Relaxed surfaces of Pr2FeAlN4 (P21/m)

Miller indices refer to the conventional cell with roughly a = 6.6 Å, b = 5.6 Å, c = 5.9 Å, beta = 106.3°. A slab's termination, or an adsorbate's site, needn't be the most stable one. Unless it was free, the lattice is the bulk crystal's, which may come from another functional.

A (10-1) slab (12 Al, 12 Fe, 48 N and 24 Pr atoms), relaxed in r2SCAN:
96
Lattice="7.592 0 0 0.0223 11.3502 0 0 0 29.7351" pbc="T T F"
Fe 4.397 4.29 8.186
Fe 4.407 9.965 8.186
Pr 1.083 4.525 8.308
Pr 1.094 10.2 8.308
N 6.212 4.242 8.412
N 6.221 9.917 8.413
N 3.4 0.035 8.592
N 3.244 2.993 8.594
N 3.411 5.71 8.592
N 3.255 8.668 8.595
Pr 5.604 1.433 8.842
Pr 5.615 7.108 8.842
N 0.572 1.214 8.947
N 0.583 6.89 8.947
Al 2.415 1.478 9.297
Al 2.426 7.153 9.298
Al 6.509 4.237 10.31
Al 6.52 9.912 10.31
N 0.775 4.262 10.788
N 0.786 9.937 10.788
Pr 3.336 4.245 10.858
Pr 3.347 9.92 10.858
N 5.639 2.792 11.029
N 5.65 8.467 11.03
N 5.614 5.649 11.076
N 5.625 11.324 11.077
N 2.782 1.456 11.256
N 2.794 7.13 11.256
Pr 0.205 1.361 11.382
Pr 0.216 7.036 11.382
Fe 4.665 1.41 11.888
Fe 4.677 7.084 11.888
Fe 1.125 4.236 12.814
Fe 1.136 9.911 12.814
Pr 5.62 4.243 13.304
Pr 5.631 9.919 13.304
N 3.036 4.24 13.42
N 3.047 9.915 13.42
N 0.182 2.823 13.644
N 0.194 5.664 13.643
N 0.192 8.498 13.644
N 0.205 11.339 13.643
Pr 2.418 1.424 13.888
N 5.022 1.412 13.884
Pr 2.429 7.099 13.888
N 5.033 7.085 13.884
Al 6.871 1.406 14.423
Al 6.882 7.081 14.423
Al 3.369 4.253 15.312
Al 3.38 9.929 15.312
Pr 0.231 4.235 15.847
Pr 0.242 9.911 15.847
N 5.218 4.248 15.851
N 5.23 9.925 15.851
N 2.467 2.837 16.091
N 2.466 5.67 16.092
N 2.479 8.512 16.091
N 2.476 11.346 16.092
N 7.204 1.42 16.315
N 7.215 7.095 16.315
Pr 4.62 1.416 16.431
Pr 4.632 7.091 16.431
Fe 1.523 1.424 16.921
Fe 1.535 7.099 16.921
Fe 5.575 4.25 17.847
Fe 5.586 9.926 17.847
Pr 2.444 4.299 18.354
Pr 2.455 9.974 18.353
N 7.458 4.204 18.479
N 7.469 9.88 18.479
N 4.626 0.01 18.659
N 4.601 2.868 18.706
N 4.638 5.685 18.658
N 4.613 8.543 18.706
N 1.874 1.397 18.947
Pr 6.905 1.415 18.877
N 1.885 7.072 18.947
Pr 6.916 7.09 18.877
Al 3.731 1.422 19.426
Al 3.743 7.097 19.425
Al 0.234 4.181 20.438
Al 0.245 9.856 20.438
N 2.077 4.446 20.789
N 2.088 10.12 20.789
Pr 4.636 4.227 20.894
Pr 4.648 9.901 20.894
N 6.996 2.667 21.141
N 6.841 5.625 21.143
N 7.008 8.342 21.14
N 6.852 11.3 21.143
N 4.029 1.418 21.323
N 4.041 7.093 21.322
Pr 1.565 1.135 21.427
Pr 1.577 6.81 21.427
Fe 5.844 1.369 21.549
Fe 5.856 7.045 21.55

A (101) slab (12 Al, 12 Fe, 48 N and 24 Pr atoms), relaxed in r2SCAN:
96
Lattice="10.1315 0 0 0.0058 11.3502 0 0 0 27.0035" pbc="T T F"
N 9.458 4.012 7.988
N 9.461 9.687 7.988
Fe 7.734 4.331 8.132
Fe 7.737 10.006 8.132
Pr 8.865 1.608 8.61
Pr 8.868 7.283 8.61
N 6.847 0.09 8.765
N 6.85 5.765 8.765
N 6.799 3.001 8.864
N 6.802 8.677 8.864
Pr 4.585 4.538 9.153
Pr 4.588 10.213 9.153
Al 0.344 4.268 9.583
Al 0.347 9.943 9.584
Al 6.121 1.503 9.749
Al 6.124 7.179 9.749
N 2.223 4.262 9.811
N 2.226 9.938 9.811
N 4.295 1.243 9.897
N 4.298 6.918 9.897
Pr 1.888 1.432 10.435
Pr 1.89 7.108 10.435
N 9.791 0.086 10.504
N 9.794 5.761 10.504
N 9.741 2.904 10.657
N 9.744 8.579 10.657
Pr 7.519 4.37 10.949
Pr 7.522 10.045 10.949
N 7.067 1.404 11.512
N 7.07 7.079 11.512
Fe 3.042 4.239 11.587
N 5.063 4.264 11.643
Fe 3.045 9.914 11.587
N 5.066 9.939 11.643
Fe 9.068 1.44 11.655
Fe 9.071 7.115 11.655
Pr 4.601 1.363 12.322
Pr 4.603 7.038 12.322
N 2.339 0.022 12.577
N 2.336 2.8 12.579
N 2.341 5.697 12.577
N 2.339 8.475 12.579
Pr 0.15 4.27 12.805
Pr 0.153 9.945 12.805
Al 5.867 4.224 13.414
Al 5.87 9.899 13.414
N 9.882 1.367 13.494
N 7.789 4.269 13.51
N 9.884 7.042 13.494
N 7.792 9.944 13.51
Al 1.672 1.413 13.589
Al 1.675 7.088 13.589
Pr 7.389 1.366 14.199
Pr 7.392 7.041 14.199
N 5.203 2.837 14.424
N 5.2 5.615 14.427
N 5.206 8.512 14.424
N 5.203 11.29 14.427
Pr 2.938 4.274 14.682
Pr 2.941 9.949 14.682
Fe 8.602 4.197 15.348
Fe 8.605 9.872 15.348
N 2.476 1.372 15.361
Fe 4.497 1.398 15.417
N 2.479 7.047 15.361
Fe 4.5 7.073 15.417
N 0.472 4.232 15.491
N 0.474 9.907 15.491
Pr 0.02 1.266 16.055
Pr 0.023 6.942 16.055
N 7.929 2.732 16.347
N 7.932 8.408 16.347
N 7.879 5.551 16.499
N 7.882 11.226 16.499
Pr 5.652 4.204 16.568
Pr 5.654 9.879 16.568
N 3.244 4.393 17.106
N 3.247 10.068 17.106
N 5.316 1.374 17.192
N 5.319 7.049 17.192
Al 1.418 4.133 17.255
Al 1.421 9.808 17.255
Al 7.195 1.369 17.42
Al 7.198 7.044 17.42
Pr 2.954 1.098 17.85
Pr 2.957 6.774 17.85
N 0.74 2.635 18.14
N 0.743 8.31 18.14
N 0.692 5.547 18.238
N 0.695 11.222 18.238
Pr 8.805 4.029 18.394
Pr 8.808 9.704 18.394
Fe 9.937 1.306 18.872
Fe 9.94 6.981 18.872
N 8.212 1.624 19.016
N 8.215 7.299 19.016

A (10-2) slab (16 Al, 16 Fe, 64 N and 32 Pr atoms), relaxed in r2SCAN:
128
Lattice="11.3502 0 0 -5.6553 13.0523 0 0 0 28.3608" pbc="T T F"
N -1.626 6.817 7.874
N 4.048 6.817 7.873
Fe -1.301 5.146 8.304
Fe 4.373 5.146 8.304
Pr 1.641 6.316 8.563
Pr 7.316 6.316 8.563
N 0.146 4.37 9.041
N 5.821 4.37 9.041
N 3.047 4.334 9.181
N 8.722 4.334 9.18
Al -1.358 8.019 9.315
Al 4.317 8.019 9.315
N -1.615 9.849 9.43
N 4.06 9.849 9.43
Pr 4.572 2.191 9.697
Pr 10.248 2.19 9.697
Al 1.541 3.791 10.132
Al 7.215 3.791 10.131
Pr -4 9.544 10.124
Pr 1.675 9.544 10.124
N 0.156 7.511 10.327
N 5.831 7.511 10.327
N 1.263 2.014 10.546
N 6.937 2.014 10.546
N -2.729 7.438 10.516
N 2.946 7.438 10.516
N 4.26 0.064 10.788
N 9.936 0.064 10.788
Fe -1.349 11.145 10.794
Fe 4.326 11.145 10.794
Pr -1.275 5.326 11.149
Pr 4.4 5.326 11.149
Pr -4.203 12.811 11.433
Pr 1.472 12.811 11.433
Fe 1.48 6.933 11.62
Fe 7.155 6.933 11.62
N 7.101 4.973 11.75
N 1.426 4.973 11.75
N 0.122 10.58 11.94
N 5.797 10.58 11.94
N 4.283 2.974 12.112
N 9.958 2.974 12.112
N -2.763 10.528 12.056
N 2.913 10.529 12.056
Al 4.256 1.079 12.371
Al 9.931 1.079 12.371
Pr -1.277 8.445 12.437
Pr 4.398 8.445 12.437
Pr 1.379 2.713 12.908
Pr 7.054 2.713 12.908
Al -4.205 10.037 13.126
Al 1.47 10.037 13.126
N 1.372 8.108 13.276
N 7.047 8.108 13.276
N 0.005 0.543 13.425
N 5.68 0.543 13.425
N 2.831 0.551 13.416
N 8.506 0.551 13.415
N -1.378 6.109 13.623
N 4.297 6.109 13.623
Fe -1.445 4.114 13.803
Fe 4.231 4.113 13.803
Pr -1.36 11.431 13.983
Pr 4.316 11.431 13.983
Pr 1.364 5.742 14.378
Pr 7.039 5.742 14.378
Fe 1.429 0.007 14.558
Fe 7.104 0.007 14.558
N -4.292 11.063 14.738
N 1.383 11.063 14.738
N -0.021 3.577 14.936
N 2.829 3.569 14.945
N 5.655 3.577 14.936
N 8.504 3.569 14.945
N -1.368 9.065 15.084
N 4.308 9.064 15.084
Al -1.465 7.136 15.234
Al 4.21 7.136 15.234
Pr 4.281 1.407 15.453
Pr 9.956 1.407 15.453
Pr 1.282 8.728 15.924
Pr 6.957 8.728 15.924
Al 1.404 3.042 15.989
Al 7.079 3.042 15.989
N 1.377 1.146 16.249
N 7.052 1.146 16.249
N 2.767 6.644 16.305
N 8.442 6.644 16.305
N -0.117 6.593 16.421
N 5.558 6.592 16.421
N -1.421 12.2 16.611
N 4.254 12.199 16.61
Fe -1.476 10.24 16.741
Fe 4.2 10.24 16.741
Pr -1.467 4.361 16.928
Pr 4.208 4.361 16.928
Pr -4.395 11.847 17.212
Pr 1.28 11.847 17.212
N 1.399 4.056 17.573
N 7.075 4.056 17.573
Fe 1.354 6.027 17.567
Fe 7.029 6.027 17.567
N 4.398 2.107 17.815
N 10.072 2.106 17.815
N -2.941 9.735 17.845
N 2.734 9.735 17.845
N -0.151 9.662 18.034
N 5.524 9.662 18.034
Al 4.12 0.329 18.23
Al 9.794 0.329 18.229
Pr -1.67 7.628 18.237
Pr 4.005 7.628 18.237
Pr 1.087 1.93 18.664
Pr 6.763 1.93 18.663
N 1.619 7.324 18.93
N 7.294 7.324 18.931
Al 1.363 9.154 19.046
Al 7.038 9.154 19.046
N -3.042 12.839 19.181
N 2.633 12.838 19.18
N -0.141 12.802 19.32
N 5.533 12.802 19.32
Pr -1.636 10.856 19.798
Pr 4.039 10.856 19.798
Fe -4.369 12.027 20.057
Fe 1.306 12.026 20.057
N -4.045 10.356 20.487
N 1.631 10.356 20.487
